Relaxed structures: Pnma Co2Si(001) on P-3m1 BaMg2Sb2(10-11)

5 cells of Co2Si(001) on 2 of BaMg2Sb2(10-11), with [100] along [1-210]; the film is strained by −0.1% and −0.4% in the plane and +0.3% along its normal. The learned potential PET-MAD placed the film on the substrate, for up to three pairs of terminations. DFT then relaxed up to 6 Å on each side of the interface, with the rest of the substrate held and the rest of the film rigid, and the same atoms of each slab alone.

The interface (12 Ba, 80 Co, 24 Mg, 24 Sb and 40 Si atoms), relaxed in r2SCAN+rVV10:
180
Lattice="4.7759 0 0 0 18.277 0 0 0 48" pbc="T T F"
Mg 2.39 4.942 6.933
Mg 0.002 14.08 6.933
Sb 0.003 6.345 7.291
Sb 2.391 15.484 7.291
Ba 2.39 8.935 7.516
Ba 0.003 18.073 7.516
Sb 2.39 2.319 7.767
Sb 0.002 11.457 7.767
Mg 0.003 3.673 8.669
Mg 2.391 12.811 8.669
Mg 0.003 6.783 10.158
Mg 2.391 15.921 10.158
Sb 2.388 8.212 10.968
Sb 0 17.351 10.968
Ba 2.388 1.651 11.236
Ba 0 10.789 11.236
Sb 0 4.226 11.475
Sb 2.388 13.364 11.475
Mg 2.388 5.632 12.307
Mg 0 14.771 12.307
Mg 2.388 8.68 13.852
Mg 0 17.818 13.852
Sb 2.388 0.948 14.685
Sb 0 10.086 14.685
Ba 0 3.523 14.924
Ba 2.388 12.661 14.924
Sb 2.388 6.098 15.163
Sb 0 15.236 15.163
Mg 0 7.504 15.995
Mg 2.388 16.642 15.995
Mg 2.388 1.413 17.541
Mg 0 10.552 17.541
Sb 0 2.82 18.373
Sb 2.388 11.958 18.373
Ba 2.388 5.395 18.612
Ba 0 14.533 18.612
Sb 0 7.97 18.851
Sb 2.388 17.108 18.851
Mg 0 0.237 19.683
Mg 2.388 9.376 19.683
Mg 0 3.285 21.229
Mg 2.388 12.424 21.229
Sb 2.388 4.692 22.061
Sb 0 13.83 22.061
Ba 0.032 7.292 22.227
Sb 2.437 9.819 22.491
Ba 2.354 16.337 22.462
Sb 4.732 0.682 22.569
Mg 0.059 11.215 23.196
Mg 2.333 2.115 23.311
Mg 2.55 5.313 24.799
Sb 0.204 6.672 25.569
Mg 4.388 14.326 25.834
Ba 2.567 8.878 25.946
Sb 0.064 11.419 26.048
Ba 4.626 0.482 26.082
Sb 2.283 2.901 26.188
Sb 1.845 15.743 26.739
Mg 2.417 12.189 27.024
Mg 0.014 4.461 27.085
Co 0.784 6.75 28.243
Co 0.857 10.191 28.35
Co 0.89 13.82 28.339
Co 1.079 2.714 28.501
Co 1.005 17.467 28.5
Si 3.524 2.76 28.714
Si 3.277 6.589 28.659
Si 3.365 10.201 28.796
Si 3.466 13.852 28.789
Si 3.511 17.451 28.798
Co 2.163 4.729 29.376
Co 2.242 15.619 29.426
Co 2.252 0.948 29.467
Co 2.157 8.406 29.483
Co 2.221 12.04 29.521
Co 4.522 4.697 29.714
Co 4.613 1.015 29.839
Co 4.513 8.382 29.789
Co 4.583 12.018 29.841
Co 4.623 15.643 29.826
Si 0.933 6.527 30.545
Si 0.863 2.902 30.728
Si 0.945 10.182 30.653
Si 0.977 13.822 30.654
Si 0.954 17.473 30.739
Co 3.18 2.884 30.947
Co 3.219 6.518 30.951
Co 3.229 10.194 31.032
Co 3.258 13.835 31.022
Co 3.26 17.447 31.027
Co 1.582 4.728 31.829
Co 1.574 8.331 31.841
Co 1.594 1.053 31.855
Co 1.587 12.004 31.884
Co 1.599 15.638 31.863
Si 3.86 1.05 32.13
Si 3.861 4.698 32.115
Si 3.861 8.337 32.125
Si 3.874 12.007 32.159
Si 3.885 15.65 32.166
Co 0.206 2.88 32.942
Co 0.22 6.519 32.919
Co 0.224 10.162 32.945
Co 0.23 13.827 32.952
Co 0.223 17.494 32.957
Co 2.598 2.87 33.372
Co 2.606 6.519 33.367
Co 2.608 10.17 33.387
Co 2.612 13.831 33.393
Co 2.607 17.491 33.388
Si 1.461 1.036 34.166
Si 1.461 4.691 34.166
Si 1.461 8.347 34.166
Si 1.461 12.002 34.166
Si 1.461 15.657 34.166
Co 3.967 1.038 34.451
Co 3.967 4.693 34.451
Co 3.967 8.349 34.451
Co 3.967 12.004 34.451
Co 3.967 15.66 34.451
Co 0.84 2.86 35.36
Co 0.84 6.515 35.36
Co 0.84 10.171 35.36
Co 0.84 13.826 35.36
Co 0.84 17.481 35.36
Si 3.348 2.862 35.646
Si 3.348 6.518 35.646
Si 3.348 10.173 35.646
Si 3.348 13.829 35.646
Si 3.348 17.484 35.646
Co 2.221 1.036 36.416
Co 2.221 4.691 36.416
Co 2.221 8.347 36.416
Co 2.221 12.002 36.416
Co 2.221 15.657 36.416
Co 4.612 1.036 36.844
Co 4.612 4.691 36.844
Co 4.612 8.346 36.844
Co 4.612 12.002 36.844
Co 4.612 15.657 36.844
Si 0.931 2.863 37.664
Si 0.931 6.519 37.664
Si 0.931 10.174 37.664
Si 0.931 13.829 37.664
Si 0.931 17.485 37.664
Co 3.21 2.863 37.947
Co 3.21 6.519 37.947
Co 3.21 10.174 37.947
Co 3.21 13.829 37.947
Co 3.21 17.485 37.947
Co 1.581 1.035 38.788
Co 1.581 4.691 38.788
Co 1.581 8.346 38.788
Co 1.581 12.002 38.788
Co 1.581 15.657 38.788
Si 3.903 1.036 39.052
Si 3.903 4.692 39.052
Si 3.903 8.347 39.052
Si 3.903 12.002 39.052
Si 3.903 15.658 39.052
Co 0.23 2.864 39.968
Co 0.23 6.519 39.968
Co 0.23 10.174 39.968
Co 0.23 13.83 39.968
Co 0.23 17.485 39.968
Co 2.589 2.862 40.319
Co 2.589 6.518 40.319
Co 2.589 10.173 40.319
Co 2.589 13.829 40.319
Co 2.589 17.484 40.319
Si 1.343 1.036 41.088
Si 1.343 4.691 41.088
Si 1.343 8.347 41.088
Si 1.343 12.002 41.088
Si 1.343 15.657 41.088
Co 3.797 1.033 41.24
Co 3.797 4.689 41.24
Co 3.797 8.344 41.24
Co 3.797 11.999 41.24
Co 3.797 15.655 41.24

The strained slab of Pnma Co2Si(001) alone (80 Co and 40 Si atoms), relaxed in r2SCAN+rVV10:
120
Lattice="4.7759 0 0 0 18.277 0 0 0 25.92" pbc="T T F"
Co 0.934 2.775 6.567
Co 0.934 6.431 6.567
Co 0.934 10.086 6.567
Co 0.934 13.741 6.567
Co 0.934 17.397 6.567
Si 3.381 2.775 6.729
Si 3.381 6.43 6.729
Si 3.381 10.086 6.729
Si 3.381 13.741 6.729
Si 3.381 17.397 6.729
Co 2.196 0.947 7.539
Co 2.196 4.603 7.539
Co 2.196 8.258 7.539
Co 2.196 11.913 7.539
Co 2.196 15.569 7.539
Co 4.54 0.947 7.834
Co 4.54 4.603 7.834
Co 4.54 8.258 7.834
Co 4.54 11.913 7.834
Co 4.54 15.569 7.834
Si 0.905 2.775 8.764
Si 0.905 6.43 8.764
Si 0.905 10.086 8.764
Si 0.905 13.741 8.764
Si 0.905 17.396 8.764
Co 3.22 2.775 9.045
Co 3.22 6.43 9.045
Co 3.22 10.086 9.045
Co 3.22 13.741 9.045
Co 3.22 17.396 9.045
Co 1.593 0.947 9.916
Co 1.593 4.603 9.916
Co 1.593 8.258 9.916
Co 1.593 11.914 9.916
Co 1.593 15.569 9.916
Si 3.875 0.947 10.178
Si 3.875 4.603 10.178
Si 3.875 8.258 10.178
Si 3.875 11.913 10.178
Si 3.875 15.569 10.178
Co 0.215 2.775 11.007
Co 0.215 6.43 11.007
Co 0.215 10.086 11.007
Co 0.215 13.741 11.007
Co 0.215 17.396 11.007
Co 2.607 2.775 11.436
Co 2.607 6.431 11.436
Co 2.607 10.086 11.436
Co 2.607 13.741 11.436
Co 2.607 17.397 11.436
Si 1.459 0.946 12.222
Si 1.459 4.602 12.222
Si 1.459 8.257 12.222
Si 1.459 11.913 12.222
Si 1.459 15.568 12.222
Co 3.965 0.949 12.507
Co 3.965 4.604 12.507
Co 3.965 8.259 12.507
Co 3.965 11.915 12.507
Co 3.965 15.57 12.507
Co 0.838 2.771 13.416
Co 0.838 6.426 13.416
Co 0.838 10.081 13.416
Co 0.838 13.737 13.416
Co 0.838 17.392 13.416
Si 3.347 2.773 13.702
Si 3.347 6.428 13.702
Si 3.347 10.084 13.702
Si 3.347 13.739 13.702
Si 3.347 17.395 13.702
Co 2.219 0.946 14.471
Co 2.219 4.602 14.471
Co 2.219 8.257 14.471
Co 2.219 11.913 14.471
Co 2.219 15.568 14.471
Co 4.61 0.946 14.9
Co 4.61 4.602 14.9
Co 4.61 8.257 14.9
Co 4.61 11.912 14.9
Co 4.61 15.568 14.9
Si 0.929 2.774 15.72
Si 0.929 6.429 15.72
Si 0.929 10.085 15.72
Si 0.929 13.74 15.72
Si 0.929 17.396 15.72
Co 3.208 2.774 16.003
Co 3.208 6.429 16.003
Co 3.208 10.085 16.003
Co 3.208 13.74 16.003
Co 3.208 17.395 16.003
Co 1.58 0.946 16.844
Co 1.58 4.601 16.844
Co 1.58 8.257 16.844
Co 1.58 11.912 16.844
Co 1.58 15.568 16.844
Si 3.901 0.947 17.108
Si 3.901 4.602 17.108
Si 3.901 8.258 17.108
Si 3.901 11.913 17.108
Si 3.901 15.569 17.108
Co 0.228 2.774 18.024
Co 0.228 6.43 18.024
Co 0.228 10.085 18.024
Co 0.228 13.741 18.024
Co 0.228 17.396 18.024
Co 2.587 2.773 18.375
Co 2.587 6.428 18.375
Co 2.587 10.084 18.375
Co 2.587 13.739 18.375
Co 2.587 17.395 18.375
Si 1.342 0.946 19.144
Si 1.342 4.602 19.144
Si 1.342 8.257 19.144
Si 1.342 11.913 19.144
Si 1.342 15.568 19.144
Co 3.795 0.944 19.296
Co 3.795 4.599 19.296
Co 3.795 8.255 19.296
Co 3.795 11.91 19.296
Co 3.795 15.565 19.296
